Relaxed structures: Ni(001) on In2O3(0001) (corundum structure)

The metal film is strained to fit the substrate, and the learned potential PET-MAD placed it. DFT then relaxed the substrate's upper half and the film's two nearest planes, with the rest of the film rigid.

The interface (24 In, 52 Ni and 36 O atoms), relaxed in r2SCAN+rVV10:
112
Lattice="5.4973 0 0 2.7486 14.2823 0 0 0 25.9774" pbc="T T F"
In 2.747 1.589 5.5
In 5.496 6.35 5.5
In 2.747 11.11 5.5
O 0.769 1.693 5.641
O 3.828 3.248 5.644
O 0.897 4.583 5.643
O 3.518 6.454 5.641
O 6.577 8.009 5.644
O 3.646 9.344 5.643
O 6.266 11.215 5.641
O 3.828 12.77 5.644
O 6.395 14.105 5.643
In 5.497 0.001 6.588
In 2.748 4.762 6.588
In 5.497 9.523 6.588
In 5.497 3.174 7.047
In 2.749 7.935 7.047
In 5.497 12.696 7.047
O 1.664 0.003 8.082
O 4.664 1.441 8.082
O 1.918 3.316 8.079
O 4.413 4.764 8.082
O 1.915 6.201 8.082
O 4.667 8.077 8.079
O 7.161 9.524 8.082
O 4.664 10.962 8.082
O 7.415 12.838 8.079
In 2.749 1.587 8.978
In 5.497 6.348 8.978
In 2.749 11.109 8.978
In 5.481 0.021 9.61
In 2.757 4.782 9.622
In 5.5 9.491 9.612
O 3.534 0.215 10.522
O 6.394 7.778 10.512
O 6.613 11.06 10.47
O 3.569 12.583 10.457
O 1.051 1.551 10.647
O 3.551 3.083 10.644
O 6.353 4.913 10.559
O 3.87 6.343 10.579
O 3.601 9.664 10.552
In 5.5 12.665 11.309
In 5.496 3.213 11.585
In 2.81 7.949 11.565
In 5.603 6.443 12.009
In 2.711 11.104 12.013
In 2.732 1.56 12.075
O 7.114 12.732 12.665
O 4.585 11.46 12.777
O 1.602 3.076 13.042
O 1.962 6.541 13.027
O 4.498 7.909 13.021
O 1.933 9.376 12.97
O 4.542 1.881 13.091
O 4.925 4.793 13.074
In 2.867 4.698 13.279
O 2.077 0.067 13.446
In 8.21 14.265 13.397
In 5.413 9.729 13.502
Ni 4.406 7.598 15.048
Ni 2.01 8.995 14.991
Ni 5.546 13.188 15.035
Ni 4.23 2.262 15.123
Ni 1.163 3.31 15.073
Ni 5.336 5.312 15.065
Ni 2.186 6.569 15.124
Ni 1.766 1.051 15.269
Ni 3.029 12.124 15.447
Ni 6.281 11.001 15.511
Ni 4 9.965 15.574
Ni 4.938 0.04 15.72
Ni 3.232 4.426 15.664
Ni 6.246 7.139 16.924
Ni 5.78 1.717 17.044
Ni 2.516 2.731 17.035
Ni 4.921 3.838 17.036
Ni 1.524 4.958 16.995
Ni 4.032 6.108 17.022
Ni 3.085 8.218 17.021
Ni 5.59 9.31 17.032
Ni 3.905 13.74 17.048
Ni 3.306 0.587 17.096
Ni 2.333 10.446 17.116
Ni 4.662 11.574 17.099
Ni 6.908 12.643 17.092
Ni 4.961 0.019 18.801
Ni 1.789 1.117 18.801
Ni 4.115 2.216 18.801
Ni 0.943 3.315 18.801
Ni 3.269 4.413 18.801
Ni 5.595 5.512 18.801
Ni 2.423 6.611 18.801
Ni 4.749 7.709 18.801
Ni 7.075 8.808 18.801
Ni 3.903 9.907 18.801
Ni 6.229 11.005 18.801
Ni 3.058 12.104 18.801
Ni 5.383 13.202 18.801
Ni 3.375 0.568 20.534
Ni 5.701 1.667 20.534
Ni 2.529 2.765 20.534
Ni 4.855 3.864 20.534
Ni 1.683 4.963 20.534
Ni 4.009 6.061 20.534
Ni 6.335 7.16 20.534
Ni 3.163 8.259 20.534
Ni 5.489 9.357 20.534
Ni 2.318 10.456 20.534
Ni 4.643 11.554 20.534
Ni 6.969 12.653 20.534
Ni 3.798 13.752 20.534

The substrate's slab alone (24 In and 36 O atoms), relaxed in r2SCAN+rVV10:
60
Lattice="5.4973 0 0 2.7486 14.2823 0 0 0 25.9774" pbc="T T F"
In 2.747 1.589 5.5
In 5.496 6.35 5.5
In 2.747 11.11 5.5
O 0.769 1.693 5.641
O 3.828 3.248 5.644
O 0.897 4.583 5.643
O 3.518 6.454 5.641
O 6.577 8.009 5.644
O 3.646 9.344 5.643
O 6.266 11.215 5.641
O 3.828 12.77 5.644
O 6.395 14.105 5.643
In 5.497 0.001 6.588
In 2.748 4.762 6.588
In 5.497 9.523 6.588
In 5.497 3.174 7.047
In 2.749 7.935 7.047
In 5.497 12.696 7.047
O 1.664 0.003 8.082
O 4.664 1.441 8.082
O 1.918 3.316 8.079
O 4.413 4.764 8.082
O 1.915 6.201 8.082
O 4.667 8.077 8.079
O 7.161 9.524 8.082
O 4.664 10.962 8.082
O 7.415 12.838 8.079
In 2.749 1.587 8.978
In 5.497 6.348 8.978
In 2.749 11.109 8.978
In -0.001 -0.001 9.599
In 2.748 4.76 9.599
In 5.497 9.521 9.599
O 3.593 0.143 10.533
O 1.077 1.575 10.532
O 3.573 3.038 10.533
O 6.341 4.904 10.533
O 3.825 6.336 10.532
O 6.322 7.799 10.533
O 3.593 9.665 10.532
O 6.574 11.097 10.532
O 3.573 12.56 10.533
In 5.496 3.172 11.558
In 2.747 7.932 11.558
In 5.496 12.693 11.558
In 2.747 1.584 12.024
In 5.495 6.345 12.024
In 2.747 11.106 12.024
O 4.599 1.765 12.953
O 1.664 3.098 12.954
O 4.726 4.651 12.953
O 1.85 6.526 12.953
O 4.412 7.858 12.954
O 1.977 9.412 12.953
O 4.599 11.287 12.953
O 7.161 12.619 12.954
O 4.726 14.172 12.953
In 2.747 4.758 13.069
In 5.495 9.519 13.069
In 8.244 14.28 13.069

The strained film alone (52 Ni atoms), relaxed in r2SCAN+rVV10:
52
Lattice="5.4973 0 0 2.7486 14.2823 0 0 0 25.9774" pbc="T T F"
Ni 5.256 0.129 15.462
Ni 2.084 1.227 15.462
Ni 4.41 2.326 15.462
Ni 1.238 3.425 15.462
Ni 3.564 4.523 15.462
Ni 5.89 5.622 15.462
Ni 2.718 6.721 15.462
Ni 5.044 7.819 15.462
Ni 1.873 8.918 15.462
Ni 4.198 10.016 15.462
Ni 6.524 11.115 15.462
Ni 3.353 12.214 15.462
Ni 5.678 13.312 15.462
Ni 3.67 0.678 17.13
Ni 0.498 1.776 17.13
Ni 2.824 2.875 17.13
Ni 5.15 3.974 17.13
Ni 1.978 5.072 17.13
Ni 4.304 6.171 17.13
Ni 6.63 7.269 17.13
Ni 3.458 8.368 17.13
Ni 5.784 9.467 17.13
Ni 2.613 10.565 17.13
Ni 4.938 11.664 17.13
Ni 7.264 12.763 17.13
Ni 4.093 13.861 17.13
Ni 5.254 0.127 18.891
Ni 2.083 1.226 18.891
Ni 4.409 2.324 18.891
Ni 1.237 3.423 18.891
Ni 3.563 4.522 18.891
Ni 5.889 5.62 18.891
Ni 2.717 6.719 18.891
Ni 5.043 7.818 18.891
Ni 1.872 8.916 18.891
Ni 4.197 10.015 18.891
Ni 6.523 11.114 18.891
Ni 3.352 12.212 18.891
Ni 5.677 13.311 18.891
Ni 3.669 0.676 20.624
Ni 0.497 1.775 20.624
Ni 2.823 2.874 20.624
Ni 5.149 3.972 20.624
Ni 1.977 5.071 20.624
Ni 4.303 6.17 20.624
Ni 6.629 7.268 20.624
Ni 3.457 8.367 20.624
Ni 5.783 9.466 20.624
Ni 2.612 10.564 20.624
Ni 4.937 11.663 20.624
Ni 7.263 12.762 20.624
Ni 4.092 13.86 20.624
